Relaxed structures from a DFT study of these cases:
- bulk wurtzite AlN; stress-free
- bulk fcc Ir; stress-free
- a shorted capacitor of wurtzite AlN (0001) between Ir(111) electrodes; 8 cation planes thick, fcc Ir strained to fit the film, abrupt single-domain model

They can include metastable forms, forms that only their symmetry keeps from distorting, and reference structures, such as a clean host or a free molecule. Many lattices were held, and may come from another functional. Learned potentials proposed many of the starting structures, and made any amorphous part.

A periodic stack of film and electrode (24 Al, 20 Ir and 24 N atoms), relaxed in r2SCAN+rVV10 with its third lattice vector free:
68
Lattice="0 5.3705 0 -4.651 2.6853 0 1.4053 -0.7109 31.4211" pbc="T T T"
N -1.553 2.593 1.876
N -3.122 5.277 1.876
N -0.012 5.292 1.875
Al -3.109 3.49 2.464
Al -0.012 3.497 2.465
Al -1.566 6.176 2.464
N -3.111 3.49 4.359
N -0.012 3.493 4.36
N -1.563 6.176 4.359
Al -3.113 5.281 4.95
Al -1.561 2.596 4.951
Al -0.012 5.282 4.95
N -1.562 2.596 6.845
N -3.113 5.281 6.844
N -0.012 5.282 6.845
Al -3.112 3.492 7.435
Al -0.012 3.491 7.435
Al -1.563 6.176 7.435
N -3.113 3.492 9.33
N -0.012 3.492 9.33
N -1.563 6.178 9.329
Al -1.562 2.597 9.921
Al -3.112 5.283 9.92
Al -0.013 5.283 9.919
N -1.563 2.598 11.816
N -3.112 5.285 11.815
N -0.013 5.284 11.812
Al -3.115 3.494 12.402
Al -0.012 3.495 12.403
Al -1.561 6.178 12.407
N -3.115 3.495 14.294
N -0.012 3.498 14.296
N -1.56 6.178 14.307
Al -1.563 2.606 14.884
Al -3.118 5.282 14.887
Al -0.005 5.283 14.899
N -1.565 2.608 16.774
N -3.119 5.285 16.78
N -0.003 5.284 16.806
Al -3.102 3.507 17.438
Al -0.021 3.488 17.432
Al -1.567 6.185 17.383
Ir 0.608 2.348 19.846
Ir -1.704 3.692 19.837
Ir 0.623 5.027 19.848
Ir -1.705 6.369 19.89
Ir -0.926 2.342 22.086
Ir -3.258 3.679 22.077
Ir -0.941 5.028 22.086
Ir -3.266 6.374 22.085
Ir -0.159 1.004 24.305
Ir -2.483 2.338 24.305
Ir -0.158 3.689 24.343
Ir -2.481 5.025 24.301
Ir 0.594 2.33 26.538
Ir -1.696 3.716 26.543
Ir 0.652 5.012 26.539
Ir -1.7 6.368 26.57
Ir -3.255 3.69 28.647
Ir -1.033 2.398 28.792
Ir -0.832 5.083 28.794
Ir -3.258 6.257 28.79
N -1.674 2.762 30.861
N -0.187 5.45 30.862
N -3.254 5.502 30.857
Al -0.144 1.882 31.396
Al -1.714 4.565 31.396
Al 1.395 4.583 31.396
